Relaxed structures from a DFT study of the aqueous cleavage of the B-N bond of B(NH2)(OH)-NHB(NH2)2 (a cluster model of boron nitride) by HF2⁻; 3 further explicit waters

They can include metastable forms and fragments. Learned potentials proposed many of the starting structures.

The reactants' complex (2 B, 2 F, 15 H, 4 N and 4 O atoms, charge -1, singlet), relaxed in B3LYP-D4 in a continuum of water:
27
pbc="F F F"
N -2.91 -0.223 1.118
B -1.589 -0.494 0.724
N -1.295 -0.501 -0.768
N -0.523 -0.713 1.64
B 0.894 -1.015 1.5
N 1.796 -0.538 2.505
O 1.449 -1.691 0.444
F 0.046 -2.647 -1.472
F 0.655 1.222 -1.417
O -0.67 3.31 -2.262
O 1.39 -0.849 -2.987
O 2.108 1.924 0.692
H -3.199 -0.194 2.091
H -3.659 -0.031 0.461
H -0.566 0.226 -1.01
H -0.875 -1.421 -1.093
H -0.785 -0.501 2.602
H 2.74 -0.908 2.573
H 1.466 -0.128 3.373
H 0.857 -2.093 -0.251
H -2.125 -0.313 -1.337
H -0.157 2.524 -1.929
H -0.801 3.866 -1.48
H 0.929 -1.572 -2.5
H 1.183 -0.047 -2.453
H 2.073 1.175 1.319
H 1.565 1.632 -0.083

The products' complex (2 B, 2 F, 15 H, 4 N and 4 O atoms, charge -1, singlet), relaxed in B3LYP-D4 in a continuum of water:
27
pbc="F F F"
N 1.017 -2.17 1.104
B 1.371 -0.931 1.737
N 0.441 -0.303 2.642
N 2.574 -0.237 1.349
B -2.064 -0.093 -0.157
N -0.93 -0.894 -0.981
O -3.015 0.486 -1.065
F 0.386 0.901 -2.575
F -2.738 -1.12 0.608
O 2.001 1.785 -0.715
O -1.649 2.452 -2.558
O -1.441 0.887 0.694
H 1.71 -2.705 0.589
H 0.283 -2.757 1.489
H -0.261 -0.868 3.112
H 0.75 0.472 3.223
H 2.954 0.474 1.97
H -1.347 -1.624 -1.566
H -0.4 -0.247 -1.61
H -2.613 1.214 -1.586
H -1.97 2.535 -3.468
H -0.248 -1.355 -0.354
H 2.12 1.056 -0.067
H -0.83 1.872 -2.617
H 1.389 1.428 -1.412
H -0.803 0.497 1.329
H 3.315 -0.756 0.885

An intermediate (2 B, 2 F, 15 H, 4 N and 4 O atoms, charge -1, singlet), relaxed in B3LYP-D4 in a continuum of water:
27
pbc="F F F"
N 1.905 -1.774 0.336
B 0.593 -1.576 -0.243
N 0.431 -1.786 -1.671
N -0.473 -1.063 0.551
B -1.698 -0.33 0.109
N -1.302 1.115 -0.513
O -2.598 -0.122 1.231
F -2.369 -0.996 -0.986
F 0.439 2.349 1.216
O -1.076 1.364 3.11
O 1.222 0.86 -2.492
O 2.433 1.173 0.044
H 2.596 -2.343 -0.145
H 2.002 -1.844 1.346
H 1.082 -2.403 -2.151
H -0.514 -1.887 -2.031
H -0.231 -0.884 1.523
H -0.71 1.655 0.161
H -0.736 1.017 -1.364
H -3.384 0.384 0.98
H -2.12 1.683 -0.756
H -1.68 0.82 2.561
H -0.462 1.76 2.434
H 0.949 -0.075 -2.322
H 1.695 1.092 -1.66
H 1.676 1.605 0.534
H 2.33 0.208 0.197

An intermediate (2 B, 2 F, 15 H, 4 N and 4 O atoms, charge -1, singlet), relaxed in B3LYP-D4 in a continuum of water:
27
pbc="F F F"
N 2.124 0.92 -1.105
B 1.005 0.065 -1.089
N 0.445 -0.558 -2.225
N 0.337 -0.202 0.251
B -0.732 0.873 0.749
N -1.967 0.848 -0.229
O -0.215 2.185 0.827
F -1.217 0.369 2.007
F 2.297 2.319 1.46
O -0.96 -2.793 0.118
O 2.411 -0.042 2.4
O -3.127 -1.542 -0.363
H 2.394 1.463 -0.282
H 2.591 1.187 -1.965
H -0.321 -1.221 -2.171
H 0.81 -0.426 -3.162
H -3.453 -1.75 -1.25
H -2.675 1.51 0.107
H -1.713 1.157 -1.172
H 0.737 2.245 1.118
H -1.87 -2.333 -0.081
H -0.113 -1.141 0.247
H -1.07 -3.221 0.979
H 3.233 -0.446 2.085
H 1.058 -0.249 0.995
H 2.44 0.909 2.066
H -2.448 -0.126 -0.315

An intermediate (2 B, 2 F, 15 H, 4 N and 4 O atoms, charge -1, singlet), relaxed in B3LYP-D4 in a continuum of water:
27
pbc="F F F"
N -2.508 -2.503 -0.17
B -1.673 -1.471 0.309
N -1.999 -0.633 1.396
N -0.344 -1.251 -0.385
B -0.273 -0.119 -1.573
N -0.719 1.212 -0.997
O 1.037 -0.112 -2.149
F 3.067 0.589 -0.604
F -1.188 -0.627 -2.577
O 2.485 3.028 0.171
O 1.89 -0.451 1.405
O 0.238 1.833 1.493
H -2.267 -3.085 -0.964
H -3.427 -2.694 0.216
H -1.409 0.136 1.697
H -2.883 -0.698 1.89
H -0.031 -2.122 -0.824
H -1.727 1.252 -0.837
H -0.498 1.971 -1.644
H 1.758 0.195 -1.546
H 0.39 -1.013 0.304
H 2.763 2.136 -0.169
H 1.691 2.807 0.702
H 2.489 -0.982 1.948
H 2.44 -0.082 0.648
H -0.108 1.62 0.565
H 0.808 1.064 1.694
